Relaxed structures: I41/amd Sn(110) on P-6m2 LiPd(10-11)

6 cells of Sn(110) on 6 of LiPd(10-11), with [001] along [01-1-1]; the film is strained by +1.3% and −1.1% in the plane and +0.1% along its normal. The learned potential PET-MAD placed the film on the substrate, for up to three pairs of terminations. DFT then relaxed up to 6 Å on each side of the interface, with the rest of the substrate held and the rest of the film rigid, and the same atoms of each slab alone.

The interface (Li36Pd36Sn36), relaxed in r2SCAN+rVV10:
108
Lattice="-4.1403 4.7697 0 -8.2807 -9.5394 0 0 0 35.84" pbc="T T F"
Li -9.657 -6.146 6.56
Li -6.896 -6.146 6.56
Pd -11.035 -3.914 6.563
Pd -8.274 -3.914 6.563
Pd -5.514 -3.914 6.563
Li -8.277 -1.377 6.56
Li -5.516 -1.377 6.56
Li -2.756 -1.377 6.56
Pd -6.894 0.856 6.563
Pd -4.134 0.856 6.563
Pd -1.374 0.856 6.563
Li -4.136 3.393 6.56
Pd -8.277 -7.419 8.53
Pd -9.657 -2.649 8.53
Pd -6.897 -2.649 8.53
Pd -4.137 -2.649 8.53
Pd -5.517 2.121 8.53
Pd -2.757 2.121 8.53
Li -11.043 -4.889 8.794
Li -8.282 -4.889 8.794
Li -5.522 -4.889 8.794
Li -6.902 -0.12 8.794
Li -4.142 -0.12 8.794
Li -1.382 -0.12 8.794
Pd -9.659 -6.212 10.574
Pd -6.899 -6.212 10.574
Pd -8.279 -1.442 10.574
Pd -5.519 -1.442 10.574
Pd -2.759 -1.442 10.574
Pd -4.139 3.328 10.574
Li -8.282 -8.401 10.877
Li -9.662 -3.631 10.877
Li -6.901 -3.631 10.877
Li -4.141 -3.632 10.877
Li -5.521 1.138 10.877
Li -2.761 1.138 10.877
Pd -11.036 -4.99 12.628
Pd -8.272 -4.981 12.622
Pd -5.522 -4.982 12.631
Pd -6.898 -0.197 12.619
Pd -4.142 -0.211 12.622
Pd -1.371 -0.205 12.62
Li -6.885 -7.189 12.93
Li -5.521 -2.4 12.942
Li -4.14 2.361 12.94
Li -9.63 -7.173 12.953
Li -8.251 -2.398 12.955
Li -2.733 -2.391 12.959
Pd -2.753 1.021 14.65
Pd -8.261 -8.556 14.705
Pd -9.641 -3.753 14.655
Pd -6.894 -3.763 14.716
Pd -4.139 -3.724 14.652
Pd -5.509 1.006 14.713
Li -11.006 -5.97 15.012
Li -8.166 -6.001 14.972
Li -5.5 -5.943 15.011
Li -6.848 -1.169 14.974
Li -4.127 -1.161 15.009
Li -1.301 -1.197 14.993
Pd -9.627 -7.413 16.802
Pd -6.834 -7.356 16.785
Li -9.426 -4.898 16.836
Pd -8.264 -2.588 16.814
Pd -2.746 -2.595 16.803
Pd -5.521 -2.459 16.754
Pd -4.108 2.214 16.795
Li -2.628 -0.08 16.877
Li -8.153 -0.039 16.864
Li -12.118 -4.709 17.384
Li -6.665 -4.603 17.453
Li -5.281 0.117 17.498
Sn -8.197 -6.432 18.858
Sn -1.379 -1.503 18.892
Sn -4.301 -3.147 18.994
Sn -7.025 -1.473 18.958
Sn -9.652 -3.441 19.09
Sn -2.823 1.502 19.077
Sn -11.427 -5.344 20.936
Sn -7.084 -3.818 20.976
Sn -5.021 0.096 20.953
Sn -9.283 -1.33 21.164
Sn -9.133 -7.672 21.31
Sn -2.888 -2.208 21.328
Sn -6.272 -1.709 23.117
Sn -4.221 2.341 23.149
Sn -8.451 -5.474 23.19
Sn -10.463 -3.204 23.21
Sn -4.166 -4.099 23.262
Sn -2.207 0.013 23.258
Sn -8.314 -8.9 25.265
Sn -10.385 -6.516 25.265
Sn -6.244 -4.926 25.265
Sn -8.314 -2.541 25.265
Sn -4.174 -0.951 25.265
Sn -6.244 1.434 25.265
Sn -7.28 -6.909 27.38
Sn -9.35 -4.524 27.38
Sn -5.21 -2.934 27.38
Sn -7.28 -0.55 27.38
Sn -3.139 1.04 27.38
Sn -5.21 3.425 27.38
Sn -9.35 -7.708 29.36
Sn -11.421 -5.323 29.36
Sn -7.28 -3.733 29.36
Sn -3.14 -2.144 29.36
Sn -9.35 -1.349 29.36
Sn -5.21 0.241 29.36

The strained slab of I41/amd Sn(110) alone (Sn36), relaxed in r2SCAN+rVV10:
36
Lattice="-4.1403 4.7697 0 -8.2807 -9.5394 0 0 0 24" pbc="T T F"
Sn -3.286 1.682 6.85
Sn -7.428 -6.267 6.853
Sn -9.498 -3.883 6.851
Sn -5.357 -2.29 6.85
Sn -1.216 -0.703 6.85
Sn -7.429 0.094 6.854
Sn -9.206 -7.693 8.759
Sn -11.276 -5.308 8.758
Sn -7.137 -3.712 8.757
Sn -3 -2.118 8.759
Sn -9.208 -1.33 8.758
Sn -5.07 0.266 8.758
Sn -8.48 -5.367 10.978
Sn -4.34 -3.777 10.977
Sn -10.55 -2.982 10.978
Sn -6.41 -1.392 10.977
Sn -2.264 0.188 10.978
Sn -4.334 2.573 10.977
Sn -8.309 -8.924 13.02
Sn -10.379 -6.539 13.02
Sn -6.239 -4.949 13.02
Sn -8.309 -2.564 13.02
Sn -4.169 -0.975 13.02
Sn -6.239 1.41 13.02
Sn -7.274 -6.933 15.136
Sn -9.345 -4.548 15.136
Sn -5.204 -2.958 15.136
Sn -7.274 -0.573 15.136
Sn -3.134 1.016 15.136
Sn -5.204 3.401 15.136
Sn -9.345 -7.732 17.116
Sn -11.415 -5.347 17.116
Sn -7.275 -3.757 17.116
Sn -3.135 -2.167 17.116
Sn -9.345 -1.372 17.116
Sn -5.205 0.218 17.116
